Relaxed structures: P2/c ScTaO4(010) on Ima2 Ca2Al2O5(010)

3 cells of ScTaO4(010) on 1 of Ca2Al2O5(010), with [001] along [001]; the film is strained by +2.7% and −0.8% in the plane and −0.5% along its normal. The learned potential PET-MAD placed the film on the substrate, for up to three pairs of terminations. DFT then relaxed up to 6 Å on each side of the interface, with the rest of the substrate held and the rest of the film rigid, and the same atoms of each slab alone.

The interface (28 Al, 28 Ca, 166 O, 24 Sc and 24 Ta atoms), relaxed in r2SCAN+rVV10:
270
Lattice="5.2142 0 0 0 14.3772 0 0 0 53.76" pbc="T T F"
O 1.18 7.242 6.571
O 1.181 14.325 6.573
O 0.648 10.782 6.918
O 2.862 2.013 7.317
O 2.862 5.177 7.309
Al 2.284 10.78 7.347
Ca 5.212 1.569 7.445
Ca 5.211 5.621 7.433
Al 2.467 0.213 7.737
Al 2.467 6.979 7.736
Ca 5.213 8.822 7.658
Ca 5.213 12.743 7.657
O 2.881 9.244 7.841
O 2.881 12.314 7.845
Al 2.478 3.597 7.971
O 0.705 3.598 8.319
O 3.99 0.144 8.837
O 3.99 7.039 8.839
O 1.393 0.234 9.145
O 1.393 6.954 9.145
O 3.278 3.597 9.563
Al 5.033 3.596 9.897
O 0.16 9.209 10.007
O 0.159 12.358 10.007
Ca 2.641 8.728 10.156
Ca 2.642 12.837 10.155
Al 0.059 7.196 10.332
Al 0.059 14.366 10.332
Ca 2.648 1.59 10.497
Ca 2.646 5.601 10.498
O 0.1 2.046 10.643
O 0.103 5.143 10.647
Al 5.027 10.783 10.703
O 3.263 10.783 11.048
O 3.935 7.336 11.618
O 3.934 14.229 11.617
O 1.328 7.34 11.733
O 1.328 14.226 11.733
O 0.645 10.783 12.288
Al 2.401 10.783 12.619
O 2.733 2.027 12.725
O 2.733 5.162 12.725
Ca 0.016 1.544 12.892
Ca 0.016 5.645 12.892
Al 2.657 0 13.02
Al 2.657 7.189 13.02
Ca 0.016 8.732 13.149
Ca 0.016 12.834 13.149
O 2.733 9.216 13.316
O 2.733 12.35 13.316
Al 2.401 3.594 13.422
O 0.645 3.594 13.753
O 1.347 0.146 14.355
O 3.955 0.146 14.381
O 1.347 7.043 14.355
O 3.955 7.043 14.381
O 3.252 3.594 14.983
Al 5.008 3.594 15.315
O 0.126 9.216 15.42
O 0.126 12.35 15.42
Ca 2.623 8.732 15.588
Ca 2.623 12.834 15.588
Al 0.05 0 15.716
Al 0.05 7.189 15.716
Ca 2.623 1.544 15.844
Ca 2.623 5.645 15.844
O 0.126 2.027 16.011
O 0.126 5.162 16.011
Al 5.008 10.783 16.117
O 3.252 10.783 16.449
O 1.347 7.335 17.077
O 3.955 7.335 17.051
O 1.347 14.231 17.077
O 3.955 14.231 17.051
O 0.645 10.783 17.679
Al 2.401 10.783 18.01
O 2.733 2.027 18.116
O 2.733 5.162 18.116
Ca 0.016 1.544 18.283
Ca 0.016 5.645 18.283
Al 2.657 0 18.412
Al 2.657 7.189 18.412
Ca 0.016 8.732 18.54
Ca 0.016 12.834 18.54
O 2.733 9.216 18.707
O 2.733 12.35 18.707
Al 2.401 3.594 18.813
O 0.645 3.594 19.144
O 1.323 0.145 19.701
O 1.333 7.056 19.721
O 3.934 0.142 19.797
O 3.937 7.03 19.839
O 3.273 3.615 20.365
Al 5.026 3.61 20.73
O 0.12 12.313 20.747
O 0.066 9.219 20.826
Ca 2.641 8.749 20.927
Ca 2.612 12.798 20.939
Ca 2.613 1.564 21.149
Al 0.077 7.162 21.128
Al 0.047 14.346 21.097
O 0.136 2.034 21.42
O 0.178 5.175 21.443
Ca 2.676 5.603 21.379
Al 4.982 10.795 21.527
O 3.222 10.788 21.892
O 1.377 14.223 22.32
O 1.408 7.39 22.375
O 4.037 14.086 22.506
O 3.983 7.33 22.638
O 0.6 10.828 23.092
O 2.911 1.827 23.395
Al 2.347 10.851 23.444
O 3.091 4.824 23.522
Al 2.599 14.351 23.6
Ca 0.107 1.562 23.73
Ca 0.074 5.476 23.834
Al 2.555 7.497 23.754
Ca 5.112 8.81 24.001
O 2.604 12.448 24.1
Ca 5.186 12.835 24.109
Al 2.66 3.312 24.241
O 2.703 9.309 24.195
O 0.969 3.443 24.646
O 1.273 7.218 24.938
O 1.438 0.062 24.985
O 4.106 0.452 25.574
O 3.71 7.455 25.717
O 3.219 2.972 25.958
O 0.364 9.772 25.992
O 5.054 5.106 26.12
O 4.143 12.212 26.056
Sc 2.429 13.306 26.271
Sc 1.925 8.498 26.39
Sc 1.405 3.984 26.631
Ta 4.028 1.596 27.049
Ta 4.316 6.412 27.154
Ta 4.682 10.875 27.201
O 1.2 12.018 27.449
O 0.536 2.435 27.475
O 2.615 5.412 27.496
O 3.017 9.928 27.509
O 2.567 0.426 27.651
O 0.71 7.436 27.683
O 5.15 0.454 28.682
O 3.127 2.637 28.654
O 0.139 5.19 28.736
O 3.334 7.401 28.743
O 3.611 12.108 28.741
O 0.326 10.039 28.835
Ta 1.576 1.427 29.142
Ta 1.937 11.176 29.139
Ta 1.713 6.309 29.177
Sc 4.304 3.878 29.959
Sc 4.381 8.717 29.984
Sc 4.353 13.506 29.997
O 2.519 0.274 30.31
O 0.85 2.762 30.289
O 2.567 5.033 30.297
O 2.651 9.837 30.307
O 1.006 12.389 30.251
O 0.915 7.553 30.358
O 5.172 0.251 31.617
O 3.537 2.776 31.616
O 5.172 5.043 31.617
O 3.537 7.568 31.616
O 5.172 9.835 31.617
O 3.537 12.361 31.616
Sc 1.746 3.909 31.93
Sc 1.746 8.701 31.93
Sc 1.746 13.493 31.93
Ta 4.354 1.514 32.776
Ta 4.354 6.306 32.776
Ta 4.354 11.099 32.776
O 2.713 0.469 33.17
O 0.784 2.557 33.172
O 2.713 5.261 33.17
O 0.784 7.349 33.172
O 2.713 10.054 33.17
O 0.784 12.141 33.172
O 0.106 0.468 34.377
O 3.39 2.557 34.377
O 0.106 5.26 34.377
O 3.39 7.349 34.377
O 0.106 10.053 34.377
O 3.39 12.141 34.377
Ta 1.747 1.514 34.773
Ta 1.747 6.306 34.773
Ta 1.747 11.098 34.773
Sc 4.353 3.909 35.618
Sc 4.353 8.702 35.618
Sc 4.353 13.494 35.618
O 2.566 0.249 35.93
O 0.929 2.777 35.932
O 2.566 5.041 35.93
O 0.929 7.569 35.932
O 2.566 9.834 35.93
O 0.929 12.362 35.932
O 5.172 0.251 37.263
O 3.537 2.776 37.262
O 5.172 5.043 37.263
O 3.537 7.568 37.262
O 5.172 9.835 37.263
O 3.537 12.361 37.262
Sc 1.746 3.909 37.576
Sc 1.746 8.701 37.576
Sc 1.746 13.493 37.576
Ta 4.354 1.514 38.422
Ta 4.354 6.306 38.422
Ta 4.354 11.099 38.422
O 2.713 0.469 38.817
O 0.784 2.557 38.818
O 2.713 5.261 38.817
O 0.784 7.349 38.818
O 2.713 10.054 38.817
O 0.784 12.141 38.818
O 0.106 0.468 40.023
O 3.39 2.557 40.023
O 0.106 5.26 40.023
O 3.39 7.349 40.023
O 0.106 10.053 40.023
O 3.39 12.141 40.023
Ta 1.747 1.514 40.42
Ta 1.747 6.306 40.42
Ta 1.747 11.098 40.42
Sc 4.353 3.909 41.264
Sc 4.353 8.702 41.264
Sc 4.353 13.494 41.264
O 2.566 0.249 41.577
O 0.929 2.777 41.578
O 2.566 5.041 41.577
O 0.929 7.569 41.578
O 2.566 9.834 41.577
O 0.929 12.362 41.578
O 5.178 0.251 42.89
O 3.529 2.776 42.888
O 5.178 5.043 42.89
O 3.529 7.568 42.888
O 5.178 9.836 42.89
O 3.529 12.361 42.888
Sc 1.745 3.908 43.235
Sc 1.745 8.7 43.235
Sc 1.745 13.493 43.235
Ta 4.353 1.513 44.025
Ta 4.353 6.306 44.025
Ta 4.353 11.098 44.025
O 2.735 0.468 44.456
O 0.755 2.562 44.459
O 2.735 5.26 44.456
O 0.755 7.354 44.459
O 2.735 10.052 44.456
O 0.755 12.147 44.459
O 0.139 0.437 45.643
O 3.35 2.592 45.641
O 0.139 5.23 45.643
O 3.35 7.384 45.641
O 0.139 10.022 45.643
O 3.35 12.177 45.641
Ta 1.746 1.514 46.14
Ta 1.746 6.307 46.14
Ta 1.746 11.099 46.14
Sc 4.354 3.908 46.686
Sc 4.354 8.7 46.686
Sc 4.354 13.493 46.686
O 2.754 0.359 47.21
O 0.744 2.671 47.212
O 2.754 5.152 47.21
O 0.744 7.463 47.212
O 2.754 9.944 47.21
O 0.744 12.255 47.212

The strained slab of P2/c ScTaO4(010) alone (96 O, 24 Sc and 24 Ta atoms), relaxed in r2SCAN+rVV10:
144
Lattice="5.2142 0 0 0 14.3772 0 0 0 34.56" pbc="T T F"
O 3.897 11.724 6.558
O 3.558 7.372 6.74
O 0.653 9.542 6.73
O 3.155 2.763 6.759
O 0.177 5.051 6.75
O 4.317 0.089 6.882
Sc 1.673 3.882 7.489
Sc 2.853 13.145 7.483
Sc 2.176 8.495 7.602
Ta 4.91 10.728 7.72
Ta 4.456 6.184 7.848
Ta 4.031 1.594 7.899
O 1.168 11.966 8.148
O 0.52 2.506 8.31
O 2.386 0.509 8.412
O 2.81 5.231 8.416
O 0.793 7.276 8.399
O 3.234 9.923 8.516
O 3.475 12.339 9.344
O 3.109 2.634 9.514
O 0.193 5.16 9.53
O 3.302 7.414 9.485
O 0.453 9.966 9.534
O 5.088 0.524 9.615
Ta 1.952 11.161 9.924
Ta 1.549 1.433 9.973
Ta 1.755 6.289 10
Sc 4.308 3.867 10.749
Sc 4.364 8.739 10.705
Sc 4.336 13.512 10.811
O 0.98 12.361 11.011
O 2.501 0.251 11.115
O 0.843 2.794 11.12
O 2.589 5.046 11.144
O 0.912 7.57 11.11
O 2.675 9.901 11.143
O 5.162 0.245 12.407
O 3.527 2.771 12.406
O 5.162 5.038 12.407
O 3.527 7.563 12.406
O 5.162 9.83 12.407
O 3.527 12.356 12.406
Sc 1.735 3.903 12.72
Sc 1.735 8.696 12.72
Sc 1.735 13.488 12.72
Ta 4.344 1.509 13.566
Ta 4.344 6.301 13.566
Ta 4.344 11.093 13.566
O 2.703 0.464 13.961
O 0.774 2.551 13.962
O 2.703 5.256 13.961
O 0.774 7.344 13.962
O 2.703 10.049 13.961
O 0.774 12.136 13.962
O 0.095 0.463 15.167
O 3.38 2.551 15.167
O 0.095 5.255 15.167
O 3.38 7.344 15.167
O 0.095 10.047 15.167
O 3.38 12.136 15.167
Ta 1.736 1.508 15.563
Ta 1.736 6.301 15.563
Ta 1.736 11.093 15.563
Sc 4.343 3.904 16.408
Sc 4.343 8.697 16.408
Sc 4.343 13.489 16.408
O 2.555 0.244 16.721
O 0.919 2.772 16.722
O 2.555 5.036 16.721
O 0.919 7.564 16.722
O 2.555 9.828 16.721
O 0.919 12.357 16.722
O 5.162 0.245 18.053
O 3.527 2.771 18.052
O 5.162 5.038 18.053
O 3.527 7.563 18.052
O 5.162 9.83 18.053
O 3.527 12.356 18.052
Sc 1.735 3.903 18.366
Sc 1.735 8.696 18.366
Sc 1.735 13.488 18.366
Ta 4.344 1.509 19.212
Ta 4.344 6.301 19.212
Ta 4.344 11.093 19.212
O 2.703 0.464 19.607
O 0.774 2.551 19.608
O 2.703 5.256 19.607
O 0.774 7.344 19.608
O 2.703 10.049 19.607
O 0.774 12.136 19.608
O 0.095 0.463 20.813
O 3.38 2.551 20.814
O 0.095 5.255 20.813
O 3.38 7.344 20.814
O 0.095 10.047 20.813
O 3.38 12.136 20.814
Ta 1.736 1.508 21.21
Ta 1.736 6.301 21.21
Ta 1.736 11.093 21.21
Sc 4.343 3.904 22.055
Sc 4.343 8.697 22.055
Sc 4.343 13.489 22.055
O 2.555 0.244 22.367
O 0.919 2.772 22.368
O 2.555 5.036 22.367
O 0.919 7.564 22.368
O 2.555 9.828 22.367
O 0.919 12.357 22.368
O 5.168 0.246 23.68
O 3.519 2.771 23.679
O 5.168 5.038 23.68
O 3.519 7.563 23.679
O 5.168 9.831 23.68
O 3.519 12.355 23.679
Sc 1.735 3.903 24.025
Sc 1.735 8.695 24.025
Sc 1.735 13.488 24.025
Ta 4.342 1.508 24.816
Ta 4.342 6.3 24.816
Ta 4.342 11.093 24.816
O 2.725 0.462 25.247
O 0.744 2.557 25.249
O 2.725 5.255 25.247
O 0.744 7.349 25.249
O 2.725 10.047 25.247
O 0.744 12.142 25.249
O 0.129 0.432 26.433
O 3.34 2.587 26.431
O 0.129 5.225 26.433
O 3.34 7.379 26.431
O 0.129 10.017 26.433
O 3.34 12.171 26.431
Ta 1.736 1.509 26.93
Ta 1.736 6.301 26.93
Ta 1.736 11.094 26.93
Sc 4.344 3.903 27.476
Sc 4.344 8.695 27.476
Sc 4.344 13.488 27.476
O 2.743 0.354 28
O 0.734 2.666 28.003
O 2.743 5.147 28
O 0.734 7.458 28.003
O 2.743 9.939 28
O 0.734 12.25 28.003
